Relaxed structures from a DFT study of these cases:
- MoO2Cl2 adsorbed on a full inhibitor layer of hexamethyldisilazane (bound by SiMe3(NHSiMe3) + H* → SiC3H9* + SiC3H11N; 2.7 per nm²) on amorphous Al2O3 with 7.2 OH per nm²
- the reaction O-H* + MoO2Cl2 → O-MoO2Cl* + HCl at a full inhibitor layer of hexamethyldisilazane (bound by SiMe3(NHSiMe3) + H* → SiC3H9* + SiC3H11N; 2.7 per nm²) on amorphous Al2O3 with 7.2 OH per nm²
- the reaction O-[C3H9Si]* + MoO2Cl2 → O-MoOCl2(O[C3H9Si])* at a full inhibitor layer of hexamethyldisilazane (bound by SiMe3(NHSiMe3) + H* → SiC3H9* + SiC3H11N; 2.7 per nm²) on amorphous Al2O3 with 7.2 OH per nm²
- MoO2Cl2 adsorbed on a full inhibitor layer of hexamethyldisilazane (bound by SiMe3(NHSiMe3) + H* → SiC3H9* + SiC3H11N; 2.7 per nm²), less one molecule per cell, on amorphous Al2O3 with 7.2 OH per nm²
- the reaction O-H* + MoO2Cl2 → O-MoO2Cl* + HCl at a full inhibitor layer of hexamethyldisilazane (bound by SiMe3(NHSiMe3) + H* → SiC3H9* + SiC3H11N; 2.7 per nm²), less one molecule per cell, on amorphous Al2O3 with 7.2 OH per nm²
- the reaction O-[C3H9Si]* + MoO2Cl2 → O-MoO2Cl* + [C3H9Si]Cl at a full inhibitor layer of hexamethyldisilazane (bound by SiMe3(NHSiMe3) + H* → SiC3H9* + SiC3H11N; 2.7 per nm²), less one molecule per cell, on amorphous Al2O3 with 7.2 OH per nm²

They can include metastable forms and reference structures, such as a clean host or a free molecule. Learned potentials proposed many of the starting structures, and made any amorphous part.

A slab (Al36C9ClH37MoO63Si3), relaxed in r2SCAN+rVV10 with the first 52 atoms held:
150
Lattice="10.3634 0 0 -0.0736 10.699 0 0 0 27.5" pbc="T T F"
H 0.559 4.656 6
H 9.607 0.713 6.199
H 5.632 10.403 6.731
O 0.467 5.129 6.829
O 9.748 10.666 6.761
H 9.216 6.821 7.071
O 5.081 10.394 7.52
H 5.85 3.325 7.611
H 1.074 0.032 7.696
O 8.667 6.339 7.703
O 9.895 2.857 7.856
O 7.309 9.059 7.923
O 7.394 1.112 8.008
O 5.21 2.731 8.013
O 2.407 3.369 8.13
Al 9.449 4.684 8.081
Al 1.776 5.05 8.104
O 2.843 6.349 8.106
Al 8.641 10.293 8.097
O 1.708 0.529 8.281
Al 1.059 2.227 8.485
Al 5.694 1.061 8.626
O 7.882 4.029 8.639
O 9.609 8.793 8.656
Al 8.473 2.212 8.85
Al 5.698 9.097 8.78
Al 8.071 7.672 8.858
O 3.776 9.044 9.201
Al 3.864 3.176 9.336
O 0.419 4.942 9.326
O 9.387 0.712 9.424
Al 3.141 7.388 9.432
O 4.031 1.361 9.509
O 6.329 7.542 9.528
Al 2.936 10.63 9.5
O 5.972 10.427 9.972
Al 6.879 4.149 10.114
O 0.801 2.328 10.245
O 5.134 4.168 10.174
Al 10.305 8.272 10.16
O 1.593 7.613 10.329
O 9.011 7.104 10.36
O 7.605 2.534 10.503
O 2.728 4.054 10.619
Al 0.226 0.58 10.739
O 4.096 6.629 10.674
Al 0.954 4.024 10.781
O 1.936 10.629 10.955
O 7.274 5.504 11.122
Al 5.875 6.843 11.183
O 9.971 9.604 11.252
Al 4.009 4.947 11.604
Al 5.882 10.119 11.642
Al 8.887 5.922 11.72
O 10.054 4.541 11.957
Al 8.018 1.809 12.091
Al 2.014 7.275 12.071
O 9.732 1.298 12.222
O 6.373 8.456 12.208
O 4.39 10.545 12.512
O 6.883 0.543 12.595
O 2.475 5.643 12.556
O 5.242 5.969 12.602
O 0.294 7.442 12.647
Al 2.55 10.397 12.689
O 4.503 3.586 12.778
Al 10.113 9.151 12.895
O 2.761 8.536 13.059
O 7.651 3.111 13.194
O 2.303 1.435 13.307
O 8.619 5.924 13.546
O 0.893 10.242 13.541
Al 0.367 1.219 13.748
Al 3.525 2.536 13.776
Al 6.029 3.345 13.766
Al 9.645 4.327 13.852
Al 7.1 8.515 13.88
O 8.841 8.629 13.946
Al 5.389 0.22 14.045
Al 2.263 5.381 14.293
Al 5.172 6.159 14.299
O 0.183 2.872 14.399
Al 9.993 7.036 14.371
O 5.09 1.904 14.462
O 0.556 5.499 14.518
O 2.591 3.696 14.78
O 3.525 6.535 14.82
O 6.517 7.163 14.817
O 6.659 9.995 14.84
H 1.639 3.329 14.85
O 6.034 4.717 14.873
Al 2.904 8.31 14.936
O 3.93 9.958 14.925
O 9.423 0.816 15.027
O 1.042 8.04 15.134
Al 7.598 5.61 15.28
O 8.633 4.145 15.426
Al 8.039 10.646 15.78
Al 9.275 2.511 15.858
O 8.992 6.9 15.884
H 3.919 10.063 15.892
H 0.853 8.284 16.047
H 2.417 1.34 16.508
O 7.662 1.513 16.6
H 1.261 10.648 16.599
O 3.138 8.395 16.692
H 5.334 3.826 16.776
H 1.304 5.791 16.847
H 4.415 2.314 16.871
O 8.467 9.317 16.976
C 1.903 0.664 17.201
H 2.93 5.136 17.151
O 7.123 5.924 17.241
O 10.242 2.603 17.273
C 5.144 2.942 17.381
C 2.143 5.784 17.548
Mo 8.365 7.092 17.625
H 2.661 0.104 17.751
Si 6.677 2.026 17.887
H 8.489 9.72 17.858
Si 2.803 7.474 17.997
H 5.619 10.431 18.079
Si 0.778 1.712 18.277
H 4.693 3.275 18.322
H 8.296 3.827 18.448
H 1.758 5.305 18.45
H 0.674 8.721 18.398
O 9.559 6.273 18.461
H 5.075 6.656 18.546
C 6.074 0.495 18.768
H 9.059 0.491 18.933
H 2.585 3.31 18.896
C 7.638 3.16 19.008
C 1.509 8.37 19.014
C 4.3 7.222 19.069
H 6.822 0.02 19.401
C 10.038 0.663 19.389
H 5.24 0.78 19.416
C 1.824 2.739 19.427
H 4.732 8.172 19.389
Cl 7.571 8.199 19.501
H 1.944 9.257 19.482
H 6.93 3.781 19.564
H 8.256 2.625 19.727
H 0.034 10.399 19.654
H 1.093 7.737 19.799
H 1.207 3.44 19.995
H 4.032 6.659 19.968
H 2.33 2.087 20.146
H 9.838 1.192 20.324

A slab (Al36C9H38O61Si3), relaxed in r2SCAN+rVV10 with the first 52 atoms held:
147
Lattice="10.3634 0 0 -0.0736 10.699 0 0 0 27.5" pbc="T T F"
H 0.559 4.656 6
H 9.607 0.713 6.199
H 5.632 10.403 6.731
O 0.467 5.129 6.829
O 9.748 10.666 6.761
H 9.216 6.821 7.071
O 5.081 10.394 7.52
H 5.85 3.325 7.611
H 1.074 0.032 7.696
O 8.667 6.339 7.703
O 9.895 2.857 7.856
O 7.309 9.059 7.923
O 7.394 1.112 8.008
O 5.21 2.731 8.013
O 2.407 3.369 8.13
Al 9.449 4.684 8.081
Al 1.776 5.05 8.104
O 2.843 6.349 8.106
Al 8.641 10.293 8.097
O 1.708 0.529 8.281
Al 1.059 2.227 8.485
Al 5.694 1.061 8.626
O 7.882 4.029 8.639
O 9.609 8.793 8.656
Al 8.473 2.212 8.85
Al 5.698 9.097 8.78
Al 8.071 7.672 8.858
O 3.776 9.044 9.201
Al 3.864 3.176 9.336
O 0.419 4.942 9.326
O 9.387 0.712 9.424
Al 3.141 7.388 9.432
O 4.031 1.361 9.509
O 6.329 7.542 9.528
Al 2.936 10.63 9.5
O 5.972 10.427 9.972
Al 6.879 4.149 10.114
O 0.801 2.328 10.245
O 5.134 4.168 10.174
Al 10.305 8.272 10.16
O 1.593 7.613 10.329
O 9.011 7.104 10.36
O 7.605 2.534 10.503
O 2.728 4.054 10.619
Al 0.226 0.58 10.739
O 4.096 6.629 10.674
Al 0.954 4.024 10.781
O 1.936 10.629 10.955
O 7.274 5.504 11.122
Al 5.875 6.843 11.183
O 9.971 9.604 11.252
Al 4.009 4.947 11.604
Al 5.89 10.118 11.641
Al 8.896 5.931 11.697
O 10.054 4.544 11.955
Al 8.013 1.816 12.088
Al 1.986 7.264 12.078
O 9.739 1.33 12.209
O 6.374 8.449 12.204
O 4.391 10.521 12.497
O 6.89 0.548 12.579
O 2.468 5.645 12.562
O 5.231 5.974 12.621
O 0.256 7.406 12.642
O 4.516 3.557 12.741
Al 2.551 10.398 12.699
Al 10.099 9.117 12.898
O 2.707 8.536 13.067
O 7.632 3.131 13.173
O 2.304 1.431 13.307
O 8.608 5.908 13.514
O 0.859 10.238 13.548
Al 0.383 1.219 13.715
Al 3.493 2.587 13.805
Al 6.004 3.331 13.755
Al 9.671 4.341 13.815
Al 7.065 8.516 13.889
Al 5.346 0.227 14.041
O 8.816 8.573 13.953
O 0.33 2.927 14.319
Al 2.267 5.356 14.305
Al 5.119 6.155 14.324
Al 9.941 7.035 14.427
O 5.072 1.907 14.473
O 0.545 5.516 14.546
H 1.254 3.255 14.647
O 2.666 3.753 14.792
O 6.505 7.135 14.809
O 6.628 10.003 14.811
O 9.365 0.975 14.931
O 6.027 4.711 14.888
O 3.477 6.588 14.853
Al 2.814 8.341 14.95
O 3.837 10.003 14.883
Al 7.616 5.593 15.064
O 0.932 8.069 15.159
O 8.633 4.104 15.357
Al 8.056 10.671 15.717
H 3.718 10.232 15.82
Al 9.117 2.495 15.941
H 0.658 8.559 15.947
O 8.847 6.681 15.957
H 2.631 1.807 16.333
H 1.63 0.334 16.444
O 7.619 1.525 16.558
H 9.378 6.201 16.607
H 4.745 2.892 16.73
O 2.98 8.54 16.702
H 8.518 8.595 16.738
O 8.713 9.533 16.818
C 2.173 1.091 17.02
O 10.158 2.626 17.286
H 4.017 5.523 17.271
H 1.035 6.083 17.31
H 5.203 10.308 17.296
H 5.882 3.992 17.498
H 2.965 0.577 17.571
C 5.374 3.032 17.606
H 5.168 6.758 17.804
Si 6.6 1.678 17.898
C 4.199 6.294 18.022
Si 2.872 7.612 18.033
C 1.171 6.81 18.119
H 0.384 7.57 18.056
C 5.804 0.017 18.161
Si 0.998 1.988 18.171
H 2.368 4.054 18.372
H 4.725 3.115 18.481
H 6.481 9.979 18.458
H 5.077 0.1 18.972
H 4.281 5.795 18.991
H 10.062 10.683 19.006
C 1.901 3.353 19.066
H 1.037 6.276 19.062
H 8.285 2.925 19.232
C 0.388 0.772 19.449
C 7.569 2.122 19.418
H 2.579 9.587 19.509
C 3.111 8.637 19.575
H 2.681 2.948 19.716
H 1.209 3.915 19.698
H 4.167 8.852 19.747
H 8.119 1.265 19.803
H 1.239 0.298 19.943
H 10.173 1.271 20.228
H 6.875 2.456 20.195
H 2.735 8.106 20.454

A slab (Al36C9Cl2H38MoO63Si3), relaxed in r2SCAN+rVV10 with the first 52 atoms held:
152
Lattice="10.3634 0 0 -0.0736 10.699 0 0 0 27.5" pbc="T T F"
H 0.559 4.656 6
H 9.607 0.713 6.199
H 5.632 10.403 6.731
O 0.467 5.129 6.829
O 9.748 10.666 6.761
H 9.216 6.821 7.071
O 5.081 10.394 7.52
H 5.85 3.325 7.611
H 1.074 0.032 7.696
O 8.667 6.339 7.703
O 9.895 2.857 7.856
O 7.309 9.059 7.923
O 7.394 1.112 8.008
O 5.21 2.731 8.013
O 2.407 3.369 8.13
Al 9.449 4.684 8.081
Al 1.776 5.05 8.104
O 2.843 6.349 8.106
Al 8.641 10.293 8.097
O 1.708 0.529 8.281
Al 1.059 2.227 8.485
Al 5.694 1.061 8.626
O 7.882 4.029 8.639
O 9.609 8.793 8.656
Al 8.473 2.212 8.85
Al 5.698 9.097 8.78
Al 8.071 7.672 8.858
O 3.776 9.044 9.201
Al 3.864 3.176 9.336
O 0.419 4.942 9.326
O 9.387 0.712 9.424
Al 3.141 7.388 9.432
O 4.031 1.361 9.509
O 6.329 7.542 9.528
Al 2.936 10.63 9.5
O 5.972 10.427 9.972
Al 6.879 4.149 10.114
O 0.801 2.328 10.245
O 5.134 4.168 10.174
Al 10.305 8.272 10.16
O 1.593 7.613 10.329
O 9.011 7.104 10.36
O 7.605 2.534 10.503
O 2.728 4.054 10.619
Al 0.226 0.58 10.739
O 4.096 6.629 10.674
Al 0.954 4.024 10.781
O 1.936 10.629 10.955
O 7.274 5.504 11.122
Al 5.875 6.843 11.183
O 9.971 9.604 11.252
Al 4.009 4.947 11.604
Al 5.89 10.094 11.637
Al 8.884 5.941 11.711
O 10.061 4.566 11.949
Al 8.004 1.795 12.079
Al 2 7.276 12.09
O 9.736 1.324 12.212
O 6.384 8.424 12.192
O 4.393 10.5 12.501
O 6.902 0.512 12.569
O 2.487 5.654 12.572
O 5.238 5.972 12.623
O 4.506 3.562 12.74
O 0.275 7.437 12.657
Al 2.551 10.392 12.698
Al 10.106 9.138 12.897
O 2.715 8.546 13.091
O 7.6 3.069 13.186
O 2.325 1.42 13.32
O 8.632 5.95 13.526
O 0.856 10.258 13.557
Al 0.4 1.248 13.705
Al 5.993 3.339 13.748
Al 3.504 2.585 13.814
Al 9.739 4.401 13.804
Al 7.082 8.472 13.869
Al 5.359 0.215 14.029
O 8.828 8.633 13.967
O 0.378 2.957 14.257
Al 2.312 5.365 14.322
Al 5.153 6.146 14.33
Al 9.976 7.06 14.429
O 5.078 1.895 14.452
O 0.594 5.547 14.549
H 1.3 3.27 14.604
O 2.689 3.753 14.809
O 6.524 7.128 14.841
O 6.629 9.958 14.769
O 6.043 4.7 14.897
O 3.517 6.599 14.866
O 3.877 9.986 14.93
O 9.377 1.014 14.96
Al 2.843 8.339 14.995
Al 7.633 5.609 15.208
O 0.971 8.092 15.19
O 8.668 4.117 15.261
Al 8.069 10.603 15.634
Al 8.835 2.49 15.837
O 8.924 6.757 15.928
H 3.854 10.135 15.89
H 0.672 8.601 15.957
O 7.442 1.449 16.411
H 9.432 6.337 16.64
O 3.027 8.533 16.761
H 8.573 8.638 16.806
O 8.754 9.584 16.82
H 4.18 2.114 16.874
H 5.303 3.461 16.888
H 5.491 9.807 16.989
H 2.528 5.387 17.159
H 2.046 1.881 17.311
C 4.983 2.581 17.443
O 9.531 2.811 17.454
H 0.826 0.636 17.651
Si 6.383 1.403 17.737
H 4.136 5.735 17.798
Cl 7.469 4.969 17.87
O 0.139 5.39 17.869
C 5.743 10.343 17.904
H 2.525 0.313 17.989
C 1.754 1.091 18.008
C 3.064 5.887 17.967
H 0.176 7.886 17.956
Si 2.703 7.72 18.139
H 4.573 2.924 18.394
H 6.516 9.756 18.406
H 4.857 10.328 18.54
Mo 9.74 4.123 18.652
C 0.95 8.092 18.695
H 2.801 5.369 18.895
H 0.868 9.153 18.944
H 8.267 1.298 19.338
C 7.278 1.759 19.334
H 4.825 8.157 19.408
O 0.72 3.245 19.531
H 7.356 2.819 19.572
H 0.692 7.524 19.593
C 3.756 8.254 19.596
Si 1.537 1.775 19.729
H 3.557 9.279 19.92
H 6.711 1.298 20.15
H 3.564 3.123 20.217
H 9.995 0.264 20.259
H 3.506 7.601 20.438
H 3.839 1.412 20.568
C 3.105 2.22 20.622
Cl 8.909 4.867 20.681
C 0.493 0.666 20.793
H 1.015 10.513 21.134
H 0.138 1.197 21.679
H 2.89 2.403 21.677

A slab (Al36C9Cl2H38MoO63Si3), relaxed in r2SCAN+rVV10 with the first 52 atoms held:
152
Lattice="10.3634 0 0 -0.0736 10.699 0 0 0 27.5" pbc="T T F"
H 0.559 4.656 6
H 9.607 0.713 6.199
H 5.632 10.403 6.731
O 0.467 5.129 6.829
O 9.748 10.666 6.761
H 9.216 6.821 7.071
O 5.081 10.394 7.52
H 5.85 3.325 7.611
H 1.074 0.032 7.696
O 8.667 6.339 7.703
O 9.895 2.857 7.856
O 7.309 9.059 7.923
O 7.394 1.112 8.008
O 5.21 2.731 8.013
O 2.407 3.369 8.13
Al 9.449 4.684 8.081
Al 1.776 5.05 8.104
O 2.843 6.349 8.106
Al 8.641 10.293 8.097
O 1.708 0.529 8.281
Al 1.059 2.227 8.485
Al 5.694 1.061 8.626
O 7.882 4.029 8.639
O 9.609 8.793 8.656
Al 8.473 2.212 8.85
Al 5.698 9.097 8.78
Al 8.071 7.672 8.858
O 3.776 9.044 9.201
Al 3.864 3.176 9.336
O 0.419 4.942 9.326
O 9.387 0.712 9.424
Al 3.141 7.388 9.432
O 4.031 1.361 9.509
O 6.329 7.542 9.528
Al 2.936 10.63 9.5
O 5.972 10.427 9.972
Al 6.879 4.149 10.114
O 0.801 2.328 10.245
O 5.134 4.168 10.174
Al 10.305 8.272 10.16
O 1.593 7.613 10.329
O 9.011 7.104 10.36
O 7.605 2.534 10.503
O 2.728 4.054 10.619
Al 0.226 0.58 10.739
O 4.096 6.629 10.674
Al 0.954 4.024 10.781
O 1.936 10.629 10.955
O 7.274 5.504 11.122
Al 5.875 6.843 11.183
O 9.971 9.604 11.252
Al 4.009 4.947 11.604
Al 5.89 10.096 11.637
Al 8.885 5.941 11.71
O 10.062 4.565 11.95
Al 8.004 1.796 12.079
Al 1.999 7.275 12.089
O 9.736 1.325 12.212
O 6.384 8.426 12.191
O 4.392 10.502 12.5
O 6.902 0.514 12.568
O 2.485 5.653 12.571
O 5.238 5.972 12.623
O 4.506 3.562 12.74
O 0.275 7.435 12.657
Al 2.55 10.392 12.7
Al 10.105 9.137 12.897
O 2.714 8.545 13.089
O 7.6 3.073 13.183
O 2.323 1.421 13.319
O 8.631 5.947 13.525
O 0.855 10.257 13.558
Al 0.396 1.246 13.708
Al 5.992 3.339 13.748
Al 3.503 2.584 13.815
Al 9.739 4.397 13.805
Al 7.081 8.476 13.868
Al 5.355 0.216 14.03
O 8.828 8.628 13.967
O 0.375 2.955 14.263
Al 2.31 5.364 14.321
Al 5.151 6.147 14.329
Al 9.976 7.06 14.431
O 5.077 1.896 14.453
O 0.592 5.546 14.549
H 1.298 3.268 14.608
O 2.687 3.752 14.807
O 6.523 7.13 14.835
O 6.627 9.961 14.768
O 6.044 4.703 14.895
O 3.515 6.598 14.863
O 3.869 9.992 14.923
O 9.372 1.013 14.96
Al 2.843 8.339 14.99
Al 7.635 5.611 15.188
O 0.971 8.09 15.191
O 8.665 4.118 15.263
Al 8.063 10.61 15.64
Al 8.841 2.492 15.843
O 8.919 6.75 15.929
H 3.841 10.14 15.883
H 0.676 8.596 15.96
O 7.443 1.456 16.416
H 9.421 6.326 16.642
O 3.039 8.535 16.755
H 8.561 8.641 16.811
O 8.745 9.585 16.823
H 4.181 2.151 16.894
H 5.327 3.481 16.884
H 5.481 9.829 16.965
H 2.534 5.389 17.175
H 2.068 1.86 17.287
C 4.997 2.611 17.45
O 9.555 2.796 17.45
H 0.842 0.617 17.609
Si 6.381 1.413 17.741
H 4.155 5.76 17.764
Cl 7.496 4.947 17.911
O 0.156 5.381 17.883
H 0.191 7.877 17.93
C 5.713 10.359 17.888
H 2.537 0.284 17.957
C 1.77 1.065 17.975
C 3.088 5.899 17.965
Si 2.715 7.728 18.137
H 4.602 2.972 18.401
H 6.46 9.758 18.412
H 4.808 10.358 18.497
Mo 9.765 4.103 18.658
C 0.956 8.094 18.674
H 2.861 5.381 18.903
H 0.866 9.156 18.915
H 8.264 1.27 19.336
C 7.278 1.738 19.343
H 4.825 8.128 19.447
O 0.756 3.216 19.514
H 7.365 2.793 19.598
H 0.693 7.532 19.575
C 3.755 8.27 19.601
Si 1.547 1.731 19.702
H 3.585 9.309 19.895
H 10.002 0.209 20.189
H 6.709 1.267 20.151
H 3.59 3.041 20.23
H 3.838 1.317 20.542
H 3.46 7.648 20.453
C 3.116 2.136 20.611
C 0.482 0.622 20.744
Cl 8.952 4.811 20.708
H 1.002 10.477 21.107
H 0.097 1.157 21.615
H 2.897 2.297 21.669

A slab (Al36C6Cl2H30MoO63Si2), relaxed in r2SCAN+rVV10 with the first 52 atoms held:
140
Lattice="10.3634 0 0 -0.0736 10.699 0 0 0 27.5" pbc="T T F"
H 0.559 4.656 6
H 9.607 0.713 6.199
H 5.632 10.403 6.731
O 0.467 5.129 6.829
O 9.748 10.666 6.761
H 9.216 6.821 7.071
O 5.081 10.394 7.52
H 5.85 3.325 7.611
H 1.074 0.032 7.696
O 8.667 6.339 7.703
O 9.895 2.857 7.856
O 7.309 9.059 7.923
O 7.394 1.112 8.008
O 5.21 2.731 8.013
O 2.407 3.369 8.13
Al 9.449 4.684 8.081
Al 1.776 5.05 8.104
O 2.843 6.349 8.106
Al 8.641 10.293 8.097
O 1.708 0.529 8.281
Al 1.059 2.227 8.485
Al 5.694 1.061 8.626
O 7.882 4.029 8.639
O 9.609 8.793 8.656
Al 8.473 2.212 8.85
Al 5.698 9.097 8.78
Al 8.071 7.672 8.858
O 3.776 9.044 9.201
Al 3.864 3.176 9.336
O 0.419 4.942 9.326
O 9.387 0.712 9.424
Al 3.141 7.388 9.432
O 4.031 1.361 9.509
O 6.329 7.542 9.528
Al 2.936 10.63 9.5
O 5.972 10.427 9.972
Al 6.879 4.149 10.114
O 0.801 2.328 10.245
O 5.134 4.168 10.174
Al 10.305 8.272 10.16
O 1.593 7.613 10.329
O 9.011 7.104 10.36
O 7.605 2.534 10.503
O 2.728 4.054 10.619
Al 0.226 0.58 10.739
O 4.096 6.629 10.674
Al 0.954 4.024 10.781
O 1.936 10.629 10.955
O 7.274 5.504 11.122
Al 5.875 6.843 11.183
O 9.971 9.604 11.252
Al 4.009 4.947 11.604
Al 5.889 10.122 11.642
Al 8.885 5.933 11.72
O 10.051 4.55 11.951
Al 8.022 1.818 12.091
Al 2.009 7.272 12.073
O 9.736 1.309 12.207
O 6.373 8.448 12.198
O 4.389 10.536 12.499
O 6.878 0.565 12.578
O 2.483 5.645 12.567
O 5.24 5.973 12.612
O 0.288 7.439 12.649
Al 2.551 10.39 12.691
O 4.504 3.58 12.784
Al 10.101 9.144 12.899
O 2.754 8.527 13.063
O 7.652 3.113 13.208
O 2.301 1.439 13.295
O 8.616 5.934 13.55
O 0.892 10.235 13.531
Al 0.384 1.225 13.722
Al 3.511 2.545 13.786
Al 6.023 3.324 13.781
Al 9.665 4.336 13.827
Al 7.079 8.487 13.872
Al 5.358 0.22 14.04
O 8.83 8.589 13.953
Al 2.264 5.395 14.307
Al 5.159 6.14 14.313
O 0.203 2.882 14.376
Al 9.99 7.026 14.384
O 5.063 1.901 14.49
O 0.557 5.503 14.5
H 1.628 3.345 14.844
O 2.587 3.71 14.794
O 6.517 7.136 14.834
O 6.627 9.977 14.776
O 6.019 4.694 14.89
O 3.52 6.547 14.853
Al 2.864 8.321 14.945
O 3.874 9.985 14.899
O 9.427 0.832 14.951
O 1.014 8.017 15.156
Al 7.59 5.603 15.259
O 8.682 4.183 15.406
Al 8.042 10.633 15.676
Al 9.255 2.51 15.791
H 3.775 10.187 15.844
O 8.971 6.829 15.995
H 0.937 8.13 16.116
H 2.427 1.457 16.318
H 8.671 7.777 16.267
H 1.298 0.083 16.356
O 7.649 1.555 16.353
O 2.978 8.462 16.7
O 8.482 9.283 16.695
C 1.88 0.771 16.975
H 7.048 1.833 17.046
H 6.013 8.51 17.228
O 10.123 2.644 17.269
O 0.692 5.482 17.28
H 4.321 5.711 17.39
H 2.613 0.173 17.522
Cl 7.156 5.478 17.643
H 8.831 9.358 17.586
Mo 9.574 5.956 17.916
Si 0.827 1.792 18.149
Si 3.725 8.041 18.084
C 5.427 8.822 18.095
H 5.35 9.916 18.072
C 3.835 6.185 18.246
H 2.827 5.769 18.316
H 2.625 3.468 18.374
O 9.801 7.526 18.481
H 9.348 0.295 18.869
H 5.998 8.556 18.99
C 2.027 2.877 19.072
H 4.382 5.888 19.145
C 10.252 0.693 19.342
H 1.715 8.358 19.504
C 2.756 8.688 19.546
H 2.76 9.78 19.595
H 2.717 2.257 19.654
H 0.406 10.55 19.706
H 1.541 3.566 19.763
Cl 9.409 4.785 19.855
H 9.918 1.269 20.209
H 3.183 8.319 20.483

A slab (Al36C6Cl2H30MoO63Si2), relaxed in r2SCAN+rVV10 with the first 52 atoms held:
140
Lattice="10.3634 0 0 -0.0736 10.699 0 0 0 27.5" pbc="T T F"
H 0.559 4.656 6
H 9.607 0.713 6.199
H 5.632 10.403 6.731
O 0.467 5.129 6.829
O 9.748 10.666 6.761
H 9.216 6.821 7.071
O 5.081 10.394 7.52
H 5.85 3.325 7.611
H 1.074 0.032 7.696
O 8.667 6.339 7.703
O 9.895 2.857 7.856
O 7.309 9.059 7.923
O 7.394 1.112 8.008
O 5.21 2.731 8.013
O 2.407 3.369 8.13
Al 9.449 4.684 8.081
Al 1.776 5.05 8.104
O 2.843 6.349 8.106
Al 8.641 10.293 8.097
O 1.708 0.529 8.281
Al 1.059 2.227 8.485
Al 5.694 1.061 8.626
O 7.882 4.029 8.639
O 9.609 8.793 8.656
Al 8.473 2.212 8.85
Al 5.698 9.097 8.78
Al 8.071 7.672 8.858
O 3.776 9.044 9.201
Al 3.864 3.176 9.336
O 0.419 4.942 9.326
O 9.387 0.712 9.424
Al 3.141 7.388 9.432
O 4.031 1.361 9.509
O 6.329 7.542 9.528
Al 2.936 10.63 9.5
O 5.972 10.427 9.972
Al 6.879 4.149 10.114
O 0.801 2.328 10.245
O 5.134 4.168 10.174
Al 10.305 8.272 10.16
O 1.593 7.613 10.329
O 9.011 7.104 10.36
O 7.605 2.534 10.503
O 2.728 4.054 10.619
Al 0.226 0.58 10.739
O 4.096 6.629 10.674
Al 0.954 4.024 10.781
O 1.936 10.629 10.955
O 7.274 5.504 11.122
Al 5.875 6.843 11.183
O 9.971 9.604 11.252
Al 4.009 4.947 11.604
Al 5.891 10.107 11.64
Al 8.882 5.94 11.716
O 10.051 4.546 11.939
Al 8.013 1.809 12.087
Al 1.996 7.276 12.079
O 9.733 1.308 12.212
O 6.372 8.436 12.204
O 4.386 10.537 12.484
O 6.874 0.555 12.577
O 2.486 5.651 12.567
O 5.24 5.972 12.622
O 0.282 7.449 12.658
Al 2.552 10.387 12.693
O 4.504 3.584 12.783
Al 10.094 9.144 12.902
O 2.75 8.529 13.066
O 7.641 3.086 13.22
O 2.294 1.445 13.297
O 8.618 5.951 13.514
O 0.89 10.234 13.535
Al 0.391 1.223 13.717
Al 3.511 2.549 13.78
Al 6.019 3.34 13.788
Al 9.683 4.369 13.793
Al 7.072 8.462 13.888
Al 5.354 0.228 14.021
O 8.817 8.635 13.969
Al 2.265 5.412 14.308
Al 5.155 6.135 14.329
O 0.186 2.878 14.385
Al 9.955 7.025 14.412
O 5.06 1.906 14.488
O 0.559 5.505 14.484
H 1.635 3.357 14.841
O 2.588 3.716 14.79
O 6.596 9.962 14.767
O 6.015 4.691 14.921
O 3.515 6.56 14.87
O 6.497 7.132 14.875
Al 2.842 8.337 14.945
O 3.838 10.031 14.876
O 9.436 0.826 14.976
O 1.008 8.006 15.171
O 8.688 4.188 15.335
Al 7.582 5.611 15.357
Al 8.021 10.609 15.649
Al 9.166 2.512 15.679
H 3.76 10.215 15.825
O 8.947 6.768 15.946
H 0.93 8.036 16.137
O 7.59 1.572 16.246
H 8.685 7.627 16.36
H 0.802 0.104 16.609
H 1.941 1.469 16.551
O 2.978 8.537 16.694
H 6.876 1.874 16.811
O 8.433 9.348 16.758
C 1.352 0.825 17.216
O 9.794 2.935 17.33
O 7.483 5.084 17.289
H 5.541 6.807 17.398
H 5.751 9.722 17.405
Cl 0.993 5.422 17.582
H 8.584 9.436 17.699
H 2.061 0.261 17.826
Mo 9.083 4.946 18.003
H 4.111 5.927 17.956
H 4.603 0.09 18.146
Si 3.785 8.388 18.094
C 4.749 6.792 18.152
C 5.018 9.81 18.214
Si 0.291 1.881 18.338
H 8.534 0.621 18.708
H 2.277 3.215 19.012
Cl 9.026 7.037 19.039
H 5.235 6.641 19.119
H 5.571 9.788 19.157
C 9.415 0.871 19.304
O 8.851 4.141 19.446
H 1.826 7.686 19.427
C 1.441 2.735 19.521
C 2.581 8.471 19.52
H 2.058 9.43 19.56
H 9.791 10.64 19.665
H 9.064 1.43 20.173
H 1.849 1.96 20.179
H 0.951 3.477 20.15
H 3.089 8.334 20.478
